Relaxed structures from a DFT study of the etch step (*O)2SiF2 + CHF3(g) → (*O)SiF3 + *OCHF2 (CHF3 breaking the Si-O back bond; once the site has reacted with 1 HF) on amorphous SiO2 with 4.1 OH per nm²

They can include metastable forms, forms that only their symmetry keeps from distorting, and reference structures, such as a clean host or a free molecule. Many lattices were held, and may come from another functional. Learned potentials proposed many of the starting structures, and made any amorphous part.

A slab (1 C, 5 F, 13 H, 59 O and 29 Si atoms), relaxed in r2SCAN+rVV10 with the first 34 atoms held:
107
Lattice="12.0481 0 0 -0.1842 12.0409 0 0 0 25" pbc="T T F"
H 6.495 8.504 6
H 1.397 2.37 6.221
H 5.891 4.253 6.189
H 11.44 11.547 6.235
O 0.269 11.591 6.618
O 0.771 2.226 6.933
O 8.161 3.645 7.092
H 10.633 4.226 7.212
Si 6.606 3.958 7.436
Si 6.571 8.685 7.449
Si 0.771 0.764 7.654
O 7.192 10.182 7.744
H 2.94 4.14 7.884
Si 9.444 3.98 8.027
O 5.941 2.668 8.148
O 7.549 7.546 8.092
O 5.076 8.57 8.086
O 2.237 0.405 8.21
O 6.488 5.182 8.481
O 9.145 0.083 8.704
O 11.695 0.874 8.784
O 9.067 5.368 8.81
O 3.884 10.753 8.875
O 9.703 2.679 8.951
Si 7.654 6.183 8.968
Si 7.948 10.878 9.001
Si 3.326 0.06 9.347
Si 10.2 1.178 9.301
Si 4.285 9.267 9.312
O 8.806 9.659 9.647
O 2.968 8.441 9.835
O 6.863 11.426 10.101
O 5.329 9.28 10.562
O 2.308 11.819 10.685
Si 2.949 4.264 9.35
O 2.967 5.863 9.493
Si 5.347 2.516 9.643
O 4.48 1.148 9.658
O 4.318 3.703 10.007
O 1.718 3.566 10.177
O 7.357 6.472 10.526
O 6.604 2.646 10.641
Si 2.861 7.02 10.586
O 10.264 1.031 10.905
Si 9.273 9.539 11.197
O 1.445 6.795 11.343
O 10.819 9.918 11.396
O 4.165 7.029 11.567
Si 1.292 3.24 11.722
Si 7.153 11.566 11.709
O 11.733 3.048 11.796
O 9.008 8.063 11.771
O 9.056 3.147 11.887
Si 4.992 8.397 11.914
Si 10.375 2.194 12.036
Si 7.519 2.579 11.978
Si 7.701 7.123 11.954
O 8.381 10.573 12.072
Si 2.066 0.271 12.158
O 7.753 0.992 12.18
O 2.065 1.9 12.248
O 0.367 11.799 12.333
O 6.437 7.994 12.501
O 1.706 4.526 12.65
Si 11.64 10.431 12.686
Si 1.214 6.077 12.784
O 5.973 11.169 12.753
O 4.028 9.225 12.905
O 8.044 6.031 13.072
O 0.596 9.232 13.083
O 6.715 3.29 13.166
O 11.733 6.126 13.338
O 2.797 11.58 13.276
O 10.404 1.497 13.492
H 4.244 3.726 13.737
O 2.036 7.052 13.813
H 7.233 3.687 13.892
O 10.649 10.874 13.905
Si 3.442 10.274 13.991
Si 1.285 8.419 14.318
H 7.978 9.808 14.315
F 4.341 1.831 14.397
Si 6.135 11.038 14.379
Si 10.721 0.331 14.559
C 4.147 3.135 14.649
Si 8.283 6.137 14.677
O 7.132 9.804 14.783
Si 11.314 6.543 14.881
O 9.732 6.83 14.922
O 2.363 9.469 14.919
O 4.659 10.741 14.949
O 6.908 0.354 15.04
O 8.263 4.567 15.117
F 2.927 3.273 15.191
O 0.05 0.775 15.287
O 0.084 7.908 15.285
H 7.04 7.902 15.343
O 7.142 6.945 15.467
O 9.505 0.244 15.623
F 5.051 3.522 15.564
H 11.511 4.494 15.793
O 11.774 5.406 15.934
H 0.401 0.243 16.005
H 8.022 4.296 16.007
Si 8.046 0.649 16.132
F 8.001 2.187 16.481
F 7.567 11.921 17.468

A slab (1 C, 5 F, 13 H, 59 O and 29 Si atoms), relaxed in r2SCAN+rVV10 with the first 34 atoms held:
107
Lattice="12.0481 0 0 -0.1842 12.0409 0 0 0 25" pbc="T T F"
H 6.495 8.504 6
H 1.397 2.37 6.221
H 5.891 4.253 6.189
H 11.44 11.547 6.235
O 0.269 11.591 6.618
O 0.771 2.226 6.933
O 8.161 3.645 7.092
H 10.633 4.226 7.212
Si 6.606 3.958 7.436
Si 6.571 8.685 7.449
Si 0.771 0.764 7.654
O 7.192 10.182 7.744
H 2.94 4.14 7.884
Si 9.444 3.98 8.027
O 5.941 2.668 8.148
O 7.549 7.546 8.092
O 5.076 8.57 8.086
O 2.237 0.405 8.21
O 6.488 5.182 8.481
O 9.145 0.083 8.704
O 11.695 0.874 8.784
O 9.067 5.368 8.81
O 3.884 10.753 8.875
O 9.703 2.679 8.951
Si 7.654 6.183 8.968
Si 7.948 10.878 9.001
Si 3.326 0.06 9.347
Si 10.2 1.178 9.301
Si 4.285 9.267 9.312
O 8.806 9.659 9.647
O 2.968 8.441 9.835
O 6.863 11.426 10.101
O 5.329 9.28 10.562
O 2.308 11.819 10.685
Si 2.952 4.264 9.349
O 2.961 5.864 9.484
Si 5.347 2.517 9.644
O 4.478 1.15 9.659
O 4.323 3.708 10.002
O 1.726 3.565 10.186
O 7.361 6.473 10.531
O 6.607 2.647 10.641
Si 2.867 7.016 10.582
O 10.265 1.027 10.905
Si 9.273 9.545 11.198
O 1.455 6.786 11.347
O 10.826 9.906 11.392
O 4.177 7.02 11.553
Si 1.302 3.233 11.729
Si 7.155 11.565 11.711
O 11.739 3.04 11.801
O 9.006 8.069 11.77
O 9.064 3.145 11.884
Si 4.989 8.395 11.908
Si 10.379 2.191 12.031
Si 7.523 2.584 11.976
Si 7.696 7.138 11.957
O 8.403 10.601 12.058
Si 2.071 0.264 12.159
O 7.737 0.996 12.191
O 2.06 1.888 12.256
O 0.373 11.781 12.336
O 6.434 8.012 12.507
O 1.696 4.513 12.669
Si 11.654 10.406 12.678
Si 1.222 6.067 12.785
O 5.973 11.164 12.757
O 3.997 9.214 12.879
O 8.036 6.061 13.098
O 0.601 9.204 13.079
O 6.745 3.314 13.171
O 11.737 6.122 13.339
O 2.797 11.573 13.282
O 10.403 1.489 13.489
H 7.275 3.785 13.837
O 2.043 7.034 13.82
O 10.682 10.859 13.913
Si 3.435 10.253 13.981
Si 1.292 8.401 14.321
Si 6.089 11.172 14.393
Si 10.761 0.322 14.534
F 4.645 1.581 14.484
Si 8.271 6.246 14.695
Si 11.325 6.535 14.881
O 9.752 6.854 14.943
O 2.358 9.46 14.921
O 7.235 10.153 14.924
H 8.146 10.473 14.934
O 4.657 10.686 14.942
O 6.613 0.632 14.98
O 8.139 4.698 15.202
O 0.063 0.816 15.279
O 0.099 7.893 15.299
H 7.177 8.128 15.302
C 5.688 1.563 15.355
H 6.133 2.554 15.406
O 7.181 7.167 15.434
O 9.522 0.186 15.597
H 11.659 4.453 15.664
O 11.758 5.373 15.923
H 0.472 0.275 15.959
H 8.16 4.476 16.136
F 5.172 1.238 16.571
F 8.36 2.254 16.748
Si 8.98 0.82 16.958
F 7.722 11.931 17.603
F 10.162 0.997 17.976

A slab (1 C, 5 F, 13 H, 59 O and 29 Si atoms), relaxed in r2SCAN+rVV10 with the first 34 atoms held:
107
Lattice="12.0481 0 0 -0.1842 12.0409 0 0 0 25" pbc="T T F"
H 6.495 8.504 6
H 1.397 2.37 6.221
H 5.891 4.253 6.189
H 11.44 11.547 6.235
O 0.269 11.591 6.618
O 0.771 2.226 6.933
O 8.161 3.645 7.092
H 10.633 4.226 7.212
Si 6.606 3.958 7.436
Si 6.571 8.685 7.449
Si 0.771 0.764 7.654
O 7.192 10.182 7.744
H 2.94 4.14 7.884
Si 9.444 3.98 8.027
O 5.941 2.668 8.148
O 7.549 7.546 8.092
O 5.076 8.57 8.086
O 2.237 0.405 8.21
O 6.488 5.182 8.481
O 9.145 0.083 8.704
O 11.695 0.874 8.784
O 9.067 5.368 8.81
O 3.884 10.753 8.875
O 9.703 2.679 8.951
Si 7.654 6.183 8.968
Si 7.948 10.878 9.001
Si 3.326 0.06 9.347
Si 10.2 1.178 9.301
Si 4.285 9.267 9.312
O 8.806 9.659 9.647
O 2.968 8.441 9.835
O 6.863 11.426 10.101
O 5.329 9.28 10.562
O 2.308 11.819 10.685
Si 2.951 4.266 9.349
O 2.972 5.864 9.489
Si 5.347 2.515 9.643
O 4.479 1.148 9.658
O 4.318 3.701 10.007
O 1.717 3.571 10.175
O 7.36 6.472 10.527
O 6.604 2.639 10.64
Si 2.866 7.019 10.585
O 10.261 1.042 10.907
Si 9.273 9.535 11.197
O 1.451 6.787 11.341
O 10.817 9.92 11.396
O 4.168 7.03 11.566
Si 1.282 3.242 11.715
Si 7.154 11.561 11.709
O 11.722 3.063 11.784
O 9.011 8.059 11.773
O 9.036 3.152 11.903
Si 4.994 8.399 11.915
Si 10.364 2.208 12.038
Si 7.503 2.571 11.989
Si 7.703 7.119 11.957
O 8.376 10.564 12.073
Si 2.066 0.266 12.158
O 7.759 0.985 12.179
O 2.051 1.898 12.244
O 0.374 11.783 12.338
O 6.439 7.992 12.502
O 1.71 4.518 12.656
Si 11.63 10.428 12.695
Si 1.222 6.073 12.782
O 5.973 11.17 12.755
O 4.027 9.235 12.897
O 8.055 6.028 13.073
O 0.571 9.219 13.096
O 6.659 3.244 13.173
O 11.744 6.117 13.343
O 2.821 11.605 13.28
O 10.417 1.515 13.493
O 2.038 7.047 13.816
H 3.964 3.223 13.851
H 7.153 3.644 13.917
O 10.629 10.884 13.898
Si 3.444 10.278 13.992
Si 1.281 8.416 14.323
H 7.993 9.822 14.297
Si 6.143 11.035 14.38
Si 10.733 0.337 14.557
Si 8.279 6.097 14.681
O 7.153 9.81 14.777
C 3.684 3.299 14.903
Si 11.337 6.496 14.896
O 2.366 9.466 14.908
O 4.667 10.734 14.949
O 6.905 0.357 15.04
O 9.753 6.714 14.978
F 2.521 2.65 15.141
O 8.157 4.526 15.086
O 0.102 0.584 15.295
F 3.51 4.578 15.266
O 0.099 7.873 15.3
H 7.087 7.911 15.329
H 0.386 1.474 15.513
O 7.165 6.953 15.46
O 9.511 0.297 15.617
F 4.62 2.76 15.689
O 11.73 5.289 15.907
H 8.147 4.218 15.996
Si 8.046 0.652 16.133
H 0.578 5.262 16.254
F 7.968 2.182 16.515
F 7.578 11.892 17.452

A slab (1 C, 5 F, 13 H, 59 O and 29 Si atoms), relaxed in r2SCAN+rVV10 with the first 34 atoms held:
107
Lattice="12.0481 0 0 -0.1842 12.0409 0 0 0 25" pbc="T T F"
H 6.495 8.504 6
H 1.397 2.37 6.221
H 5.891 4.253 6.189
H 11.44 11.547 6.235
O 0.269 11.591 6.618
O 0.771 2.226 6.933
O 8.161 3.645 7.092
H 10.633 4.226 7.212
Si 6.606 3.958 7.436
Si 6.571 8.685 7.449
Si 0.771 0.764 7.654
O 7.192 10.182 7.744
H 2.94 4.14 7.884
Si 9.444 3.98 8.027
O 5.941 2.668 8.148
O 7.549 7.546 8.092
O 5.076 8.57 8.086
O 2.237 0.405 8.21
O 6.488 5.182 8.481
O 9.145 0.083 8.704
O 11.695 0.874 8.784
O 9.067 5.368 8.81
O 3.884 10.753 8.875
O 9.703 2.679 8.951
Si 7.654 6.183 8.968
Si 7.948 10.878 9.001
Si 3.326 0.06 9.347
Si 10.2 1.178 9.301
Si 4.285 9.267 9.312
O 8.806 9.659 9.647
O 2.968 8.441 9.835
O 6.863 11.426 10.101
O 5.329 9.28 10.562
O 2.308 11.819 10.685
Si 2.95 4.262 9.35
O 2.968 5.861 9.492
Si 5.349 2.514 9.645
O 4.48 1.148 9.659
O 4.319 3.7 10.008
O 1.718 3.561 10.176
O 7.357 6.473 10.525
O 6.604 2.639 10.646
Si 2.865 7.019 10.583
O 10.262 1.038 10.906
Si 9.272 9.533 11.197
O 1.449 6.796 11.34
O 10.816 9.918 11.394
O 4.168 7.028 11.563
Si 1.286 3.238 11.719
Si 7.152 11.559 11.709
O 11.727 3.051 11.793
O 9.011 8.056 11.771
O 9.043 3.144 11.908
Si 4.994 8.396 11.913
Si 10.368 2.197 12.043
Si 7.508 2.569 11.993
Si 7.701 7.119 11.956
O 8.373 10.559 12.075
Si 2.067 0.266 12.159
O 7.758 0.982 12.181
O 2.059 1.896 12.249
O 0.376 11.78 12.344
O 6.439 7.996 12.5
O 1.713 4.522 12.646
Si 11.634 10.42 12.691
Si 1.223 6.074 12.777
O 5.969 11.167 12.753
O 4.023 9.23 12.897
O 8.045 6.028 13.072
O 0.579 9.212 13.087
O 6.671 3.241 13.182
O 11.749 6.115 13.345
O 2.82 11.602 13.282
O 10.415 1.486 13.489
H 3.984 3.096 13.729
O 2.046 7.043 13.813
H 7.167 3.651 13.919
O 10.639 10.866 13.903
Si 3.444 10.274 13.989
Si 1.283 8.407 14.318
H 7.97 9.796 14.26
Si 6.141 11.031 14.378
Si 10.723 0.324 14.561
Si 8.278 6.119 14.679
C 3.864 3.284 14.797
O 7.149 9.804 14.771
Si 11.312 6.507 14.888
O 9.735 6.792 14.949
O 2.357 9.471 14.908
O 6.906 0.349 15.039
O 4.664 10.73 14.95
F 4.241 4.53 15.108
O 8.195 4.549 15.09
F 2.577 3.134 15.172
O 0.062 0.741 15.286
O 0.098 7.872 15.293
H 7.075 7.917 15.336
F 4.6 2.426 15.517
O 7.149 6.957 15.457
O 9.506 0.244 15.625
O 11.609 5.294 15.916
H 0.367 0.242 16.046
H 8.228 4.242 16
H 0.44 4.914 15.981
Si 8.046 0.643 16.131
F 7.998 2.179 16.487
F 7.564 11.907 17.462

A slab (1 C, 5 F, 13 H, 59 O and 29 Si atoms), relaxed in r2SCAN+rVV10 with the first 34 atoms held:
107
Lattice="12.0481 0 0 -0.1842 12.0409 0 0 0 25" pbc="T T F"
H 6.495 8.504 6
H 1.397 2.37 6.221
H 5.891 4.253 6.189
H 11.44 11.547 6.235
O 0.269 11.591 6.618
O 0.771 2.226 6.933
O 8.161 3.645 7.092
H 10.633 4.226 7.212
Si 6.606 3.958 7.436
Si 6.571 8.685 7.449
Si 0.771 0.764 7.654
O 7.192 10.182 7.744
H 2.94 4.14 7.884
Si 9.444 3.98 8.027
O 5.941 2.668 8.148
O 7.549 7.546 8.092
O 5.076 8.57 8.086
O 2.237 0.405 8.21
O 6.488 5.182 8.481
O 9.145 0.083 8.704
O 11.695 0.874 8.784
O 9.067 5.368 8.81
O 3.884 10.753 8.875
O 9.703 2.679 8.951
Si 7.654 6.183 8.968
Si 7.948 10.878 9.001
Si 3.326 0.06 9.347
Si 10.2 1.178 9.301
Si 4.285 9.267 9.312
O 8.806 9.659 9.647
O 2.968 8.441 9.835
O 6.863 11.426 10.101
O 5.329 9.28 10.562
O 2.308 11.819 10.685
Si 2.959 4.268 9.353
O 2.977 5.867 9.493
Si 5.349 2.512 9.637
O 4.479 1.149 9.659
O 4.332 3.706 10.011
O 1.733 3.575 10.187
O 7.357 6.457 10.535
O 6.639 2.63 10.592
Si 2.859 7.021 10.589
O 10.262 1.019 10.904
Si 9.271 9.54 11.203
O 1.448 6.791 11.35
O 10.823 9.892 11.406
O 4.164 7.032 11.57
Si 1.303 3.249 11.732
Si 7.153 11.573 11.71
O 11.744 3.044 11.782
O 9.077 3.14 11.836
O 8.979 8.067 11.785
Si 7.539 2.59 11.937
Si 4.978 8.409 11.915
Si 10.392 2.19 12.026
Si 7.676 7.124 11.964
O 8.406 10.611 12.06
Si 2.07 0.277 12.159
O 7.693 1.011 12.219
O 2.069 1.904 12.25
O 0.374 11.791 12.336
O 6.419 8.002 12.509
O 1.702 4.534 12.666
Si 11.645 10.424 12.692
O 5.984 11.135 12.748
Si 1.221 6.09 12.804
O 4.009 9.243 12.893
O 6.792 3.401 13.114
O 7.96 6.016 13.11
O 0.611 9.235 13.09
H 7.129 4.31 13.201
O 2.82 11.612 13.281
O 11.749 6.17 13.364
O 10.402 1.493 13.478
H 4.401 4.083 13.843
O 2.064 7.066 13.815
O 10.646 10.874 13.901
Si 3.45 10.294 13.991
Si 1.314 8.432 14.326
Si 6.152 11.04 14.376
H 8.055 9.867 14.482
Si 10.721 0.333 14.554
F 4.349 2.262 14.684
Si 8.32 6.28 14.707
O 9.706 7.125 14.74
C 4.325 3.597 14.817
O 7.148 9.82 14.815
Si 11.249 6.651 14.866
O 2.38 9.492 14.924
O 4.677 10.739 14.945
O 6.902 0.379 14.999
O 0.049 0.766 15.282
O 0.13 7.928 15.31
H 6.966 7.98 15.28
F 3.19 3.934 15.44
O 8.647 4.847 15.377
O 7.121 7.037 15.453
O 9.489 0.249 15.605
F 5.354 3.956 15.609
H 7.979 4.184 15.585
O 11.432 5.478 15.953
H 0.345 0.303 16.069
Si 8.044 0.759 16.059
H 10.672 4.89 16.05
F 8.039 2.327 16.228
F 7.722 0.15 17.468

A slab (1 C, 5 F, 13 H, 59 O and 29 Si atoms), relaxed in r2SCAN+rVV10 with the first 34 atoms held:
107
Lattice="12.0481 0 0 -0.1842 12.0409 0 0 0 25" pbc="T T F"
H 6.495 8.504 6
H 1.397 2.37 6.221
H 5.891 4.253 6.189
H 11.44 11.547 6.235
O 0.269 11.591 6.618
O 0.771 2.226 6.933
O 8.161 3.645 7.092
H 10.633 4.226 7.212
Si 6.606 3.958 7.436
Si 6.571 8.685 7.449
Si 0.771 0.764 7.654
O 7.192 10.182 7.744
H 2.94 4.14 7.884
Si 9.444 3.98 8.027
O 5.941 2.668 8.148
O 7.549 7.546 8.092
O 5.076 8.57 8.086
O 2.237 0.405 8.21
O 6.488 5.182 8.481
O 9.145 0.083 8.704
O 11.695 0.874 8.784
O 9.067 5.368 8.81
O 3.884 10.753 8.875
O 9.703 2.679 8.951
Si 7.654 6.183 8.968
Si 7.948 10.878 9.001
Si 3.326 0.06 9.347
Si 10.2 1.178 9.301
Si 4.285 9.267 9.312
O 8.806 9.659 9.647
O 2.968 8.441 9.835
O 6.863 11.426 10.101
O 5.329 9.28 10.562
O 2.308 11.819 10.685
Si 2.975 4.269 9.347
O 2.981 5.868 9.484
Si 5.353 2.511 9.641
O 4.476 1.152 9.659
O 4.349 3.716 10.005
O 1.757 3.557 10.173
O 7.342 6.443 10.54
O 6.63 2.617 10.619
Si 2.864 7.017 10.585
O 10.27 1.027 10.905
Si 9.246 9.521 11.209
O 1.451 6.783 11.341
O 10.796 9.873 11.43
O 4.17 7.029 11.562
O 11.741 3.088 11.725
Si 1.308 3.245 11.711
Si 7.141 11.559 11.715
O 9.075 3.153 11.821
O 8.972 8.036 11.768
Si 7.553 2.568 11.946
Si 4.968 8.413 11.914
Si 10.406 2.223 11.996
Si 7.652 7.125 11.966
O 8.364 10.572 12.061
Si 2.047 0.256 12.156
O 7.74 0.991 12.225
O 2.017 1.88 12.251
O 0.363 11.743 12.322
O 6.414 8.033 12.507
O 1.715 4.517 12.652
Si 11.62 10.394 12.713
O 5.928 11.199 12.736
Si 1.233 6.068 12.788
O 3.974 9.24 12.871
O 0.547 9.188 13.145
O 6.836 3.327 13.179
O 7.912 6.047 13.153
H 7.125 4.249 13.288
O 2.789 11.598 13.289
O 11.759 6.122 13.352
O 10.462 1.56 13.466
O 2.068 7.04 13.804
O 10.641 10.91 13.916
Si 3.409 10.264 13.988
F 4.277 2.532 14.264
Si 1.295 8.379 14.351
Si 6.006 11.344 14.372
Si 10.804 0.375 14.511
Si 8.255 6.43 14.728
O 9.732 7.081 14.748
O 6.256 0.877 14.794
Si 11.254 6.563 14.859
O 2.36 9.449 14.928
O 4.628 10.729 14.934
O 7.241 10.516 14.997
H 7.208 8.381 15.219
O 0.164 0.623 15.256
H 8.476 2.138 15.26
O 0.152 7.809 15.349
H 8.043 10.998 15.255
Si 5.272 2.009 15.351
O 7.165 7.424 15.363
O 8.326 5.026 15.539
O 9.515 0.377 15.563
H 0.296 1.435 15.755
F 6.111 3.215 15.928
H 7.521 4.605 15.861
O 11.387 5.325 15.887
C 9.003 1.558 16.022
H 10.574 4.855 16.11
F 4.409 1.468 16.543
F 10.023 2.338 16.515
F 8.178 1.288 17.049

A slab (1 C, 5 F, 13 H, 59 O and 29 Si atoms), relaxed in r2SCAN+rVV10 with the first 34 atoms held:
107
Lattice="12.0481 0 0 -0.1842 12.0409 0 0 0 25" pbc="T T F"
H 6.495 8.504 6
H 1.397 2.37 6.221
H 5.891 4.253 6.189
H 11.44 11.547 6.235
O 0.269 11.591 6.618
O 0.771 2.226 6.933
O 8.161 3.645 7.092
H 10.633 4.226 7.212
Si 6.606 3.958 7.436
Si 6.571 8.685 7.449
Si 0.771 0.764 7.654
O 7.192 10.182 7.744
H 2.94 4.14 7.884
Si 9.444 3.98 8.027
O 5.941 2.668 8.148
O 7.549 7.546 8.092
O 5.076 8.57 8.086
O 2.237 0.405 8.21
O 6.488 5.182 8.481
O 9.145 0.083 8.704
O 11.695 0.874 8.784
O 9.067 5.368 8.81
O 3.884 10.753 8.875
O 9.703 2.679 8.951
Si 7.654 6.183 8.968
Si 7.948 10.878 9.001
Si 3.326 0.06 9.347
Si 10.2 1.178 9.301
Si 4.285 9.267 9.312
O 8.806 9.659 9.647
O 2.968 8.441 9.835
O 6.863 11.426 10.101
O 5.329 9.28 10.562
O 2.308 11.819 10.685
Si 2.97 4.269 9.349
O 2.974 5.868 9.487
Si 5.352 2.513 9.641
O 4.477 1.152 9.659
O 4.345 3.716 10.004
O 1.751 3.56 10.177
O 7.346 6.446 10.54
O 6.629 2.622 10.619
Si 2.863 7.018 10.587
O 10.269 1.025 10.904
Si 9.252 9.524 11.207
O 1.454 6.788 11.352
O 10.804 9.875 11.421
O 4.172 7.028 11.561
O 11.742 3.079 11.74
Si 1.309 3.246 11.718
Si 7.146 11.559 11.714
O 9.075 3.148 11.832
O 8.976 8.041 11.77
Si 7.549 2.569 11.95
Si 4.971 8.411 11.913
Si 10.404 2.215 12.002
Si 7.657 7.127 11.966
O 8.376 10.581 12.058
Si 2.052 0.263 12.155
O 7.732 0.992 12.224
O 2.03 1.885 12.248
O 0.366 11.752 12.324
O 6.417 8.032 12.507
O 1.716 4.52 12.655
Si 11.63 10.394 12.702
O 5.939 11.184 12.738
Si 1.237 6.07 12.798
O 3.977 9.237 12.872
O 7.922 6.048 13.15
O 0.571 9.195 13.122
O 6.827 3.33 13.179
H 7.122 4.249 13.291
O 2.797 11.604 13.287
O 11.765 6.129 13.369
O 10.453 1.534 13.464
O 2.074 7.045 13.813
O 10.653 10.893 13.916
Si 3.419 10.27 13.982
Si 1.304 8.391 14.341
F 4.29 2.521 14.368
Si 6.023 11.329 14.372
Si 10.824 0.367 14.508
Si 8.266 6.418 14.728
O 6.287 0.861 14.792
O 9.737 7.083 14.753
Si 11.264 6.584 14.873
O 2.361 9.467 14.926
O 4.637 10.729 14.934
O 7.252 10.488 14.995
O 0.181 0.782 15.185
H 7.205 8.357 15.226
H 8.062 10.958 15.25
O 0.15 7.85 15.341
Si 5.323 1.977 15.408
H 8.528 2.081 15.358
O 7.169 7.401 15.371
O 8.347 5.008 15.523
O 9.576 0.317 15.603
H 7.547 4.578 15.846
O 11.432 5.387 15.939
H 0.444 0.41 16.029
F 6.181 3.174 15.975
C 9.022 1.462 16.114
H 10.667 4.827 16.114
F 4.51 1.408 16.622
F 9.981 2.213 16.727
F 8.134 1.098 17.061

A slab (1 C, 5 F, 13 H, 59 O and 29 Si atoms), relaxed in r2SCAN+rVV10 with the first 34 atoms held:
107
Lattice="12.0481 0 0 -0.1842 12.0409 0 0 0 25" pbc="T T F"
H 6.495 8.504 6
H 1.397 2.37 6.221
H 5.891 4.253 6.189
H 11.44 11.547 6.235
O 0.269 11.591 6.618
O 0.771 2.226 6.933
O 8.161 3.645 7.092
H 10.633 4.226 7.212
Si 6.606 3.958 7.436
Si 6.571 8.685 7.449
Si 0.771 0.764 7.654
O 7.192 10.182 7.744
H 2.94 4.14 7.884
Si 9.444 3.98 8.027
O 5.941 2.668 8.148
O 7.549 7.546 8.092
O 5.076 8.57 8.086
O 2.237 0.405 8.21
O 6.488 5.182 8.481
O 9.145 0.083 8.704
O 11.695 0.874 8.784
O 9.067 5.368 8.81
O 3.884 10.753 8.875
O 9.703 2.679 8.951
Si 7.654 6.183 8.968
Si 7.948 10.878 9.001
Si 3.326 0.06 9.347
Si 10.2 1.178 9.301
Si 4.285 9.267 9.312
O 8.806 9.659 9.647
O 2.968 8.441 9.835
O 6.863 11.426 10.101
O 5.329 9.28 10.562
O 2.308 11.819 10.685
Si 2.969 4.267 9.351
O 2.981 5.866 9.488
Si 5.353 2.511 9.641
O 4.479 1.15 9.66
O 4.343 3.71 10.007
O 1.747 3.561 10.181
O 7.343 6.444 10.54
O 6.636 2.622 10.611
Si 2.865 7.018 10.586
O 10.266 1.021 10.904
Si 9.253 9.523 11.207
O 1.454 6.782 11.345
O 10.807 9.866 11.418
O 4.17 7.032 11.565
Si 1.306 3.242 11.721
Si 7.148 11.564 11.713
O 9.079 3.147 11.833
O 11.742 3.061 11.76
O 8.973 8.041 11.768
Si 7.551 2.574 11.946
Si 4.971 8.414 11.915
Si 10.398 2.201 12.014
Si 7.654 7.127 11.965
O 8.378 10.583 12.059
Si 2.053 0.26 12.155
O 7.73 0.997 12.221
O 2.033 1.883 12.256
O 0.367 11.75 12.318
O 6.417 8.036 12.506
O 1.707 4.518 12.661
Si 11.64 10.387 12.695
O 5.943 11.196 12.742
Si 1.233 6.072 12.794
O 3.987 9.246 12.878
O 0.582 9.19 13.12
O 6.818 3.348 13.159
O 7.911 6.049 13.153
H 7.101 4.273 13.252
O 2.793 11.601 13.289
O 11.759 6.14 13.354
O 10.432 1.511 13.473
O 2.075 7.04 13.809
O 10.664 10.879 13.908
Si 3.418 10.272 13.989
F 4.341 2.463 14.285
Si 1.309 8.387 14.344
Si 6.031 11.318 14.376
Si 10.788 0.337 14.519
Si 8.268 6.452 14.722
O 9.728 7.15 14.717
O 6.35 0.837 14.841
Si 11.24 6.604 14.85
O 2.371 9.455 14.929
O 4.633 10.748 14.938
O 7.23 10.432 14.999
H 8.087 10.864 15.147
H 7.181 8.379 15.198
O 0.127 0.626 15.288
O 0.155 7.838 15.34
Si 5.37 1.99 15.363
O 7.162 7.424 15.36
O 9.495 0.198 15.561
O 8.421 5.073 15.554
H 0.292 1.479 15.699
H 7.698 4.453 15.697
F 6.208 3.211 15.905
O 11.329 5.373 15.892
F 9.102 2.346 16.045
H 10.484 4.94 16.078
C 9.162 1.075 16.541
F 4.542 1.478 16.595
H 8.2 0.816 16.988
F 10.116 1.098 17.506

A slab (1 C, 5 F, 13 H, 59 O and 29 Si atoms), relaxed in r2SCAN+rVV10 with the first 34 atoms held:
107
Lattice="12.0481 0 0 -0.1842 12.0409 0 0 0 25" pbc="T T F"
H 6.495 8.504 6
H 1.397 2.37 6.221
H 5.891 4.253 6.189
H 11.44 11.547 6.236
O 0.269 11.59 6.618
O 0.771 2.226 6.933
O 8.161 3.645 7.092
H 10.634 4.226 7.212
Si 6.606 3.958 7.436
Si 6.571 8.685 7.449
Si 0.771 0.764 7.654
O 7.192 10.182 7.744
H 2.94 4.14 7.884
Si 9.444 3.98 8.027
O 5.941 2.668 8.148
O 7.549 7.546 8.092
O 5.076 8.57 8.086
O 2.237 0.405 8.21
O 6.488 5.182 8.481
O 9.145 0.083 8.704
O 11.695 0.874 8.784
O 9.067 5.368 8.81
O 3.884 10.753 8.875
O 9.703 2.679 8.951
Si 7.654 6.183 8.968
Si 7.948 10.878 9
Si 3.326 0.06 9.346
Si 10.2 1.178 9.301
Si 4.285 9.267 9.312
O 8.806 9.659 9.647
O 2.968 8.441 9.835
O 6.863 11.426 10.101
O 5.329 9.28 10.562
O 2.308 11.819 10.685
Si 2.949 4.261 9.349
O 2.955 5.86 9.484
Si 5.349 2.518 9.648
O 4.477 1.151 9.661
O 4.322 3.707 10.002
O 1.723 3.551 10.18
O 7.362 6.478 10.529
Si 2.87 7.015 10.582
O 6.598 2.649 10.66
O 10.256 1.032 10.906
Si 9.28 9.547 11.194
O 1.46 6.785 11.349
O 10.835 9.909 11.377
O 4.185 7.016 11.546
Si 1.289 3.23 11.722
Si 7.155 11.551 11.713
O 11.726 3.044 11.795
O 9.017 8.071 11.762
O 9.042 3.138 11.911
Si 4.992 8.393 11.907
Si 10.366 2.193 12.036
Si 7.502 2.572 12.007
Si 7.703 7.145 11.953
O 8.412 10.603 12.052
Si 2.072 0.259 12.158
O 7.721 0.984 12.205
O 2.037 1.883 12.268
O 0.381 11.771 12.353
O 6.439 8.017 12.506
O 1.699 4.507 12.658
Si 11.653 10.395 12.675
Si 1.223 6.058 12.782
O 5.972 11.135 12.753
O 3.985 9.206 12.87
O 8.05 6.071 13.091
O 0.595 9.187 13.07
O 6.711 3.268 13.217
O 11.734 6.115 13.322
O 2.814 11.584 13.281
O 10.42 1.473 13.485
O 2.036 7.021 13.827
H 7.226 3.761 13.885
O 10.675 10.842 13.902
Si 3.424 10.242 13.975
Si 1.281 8.391 14.318
Si 6.066 11.208 14.39
Si 10.747 0.293 14.527
F 4.185 2.113 14.726
Si 8.252 6.246 14.695
O 6.405 0.708 14.899
Si 11.318 6.511 14.858
O 2.349 9.448 14.911
O 4.641 10.678 14.935
O 9.749 6.815 14.964
O 7.246 10.272 14.978
H 0.464 1.49 15.216
O 8.076 4.716 15.213
H 8.059 10.732 15.245
O 0.085 7.877 15.292
H 7.221 8.171 15.289
O -0.004 0.676 15.42
O 7.185 7.211 15.418
O 9.477 0.1 15.576
Si 5.396 1.705 15.635
O 11.771 5.249 15.774
H 7.645 4.503 16.044
F 6.131 3.01 16.112
F 8.945 2.148 16.297
C 9.266 0.88 16.674
H 11.743 5.345 16.729
F 4.801 1.051 16.933
F 8.2 0.379 17.337
H 10.128 0.926 17.346
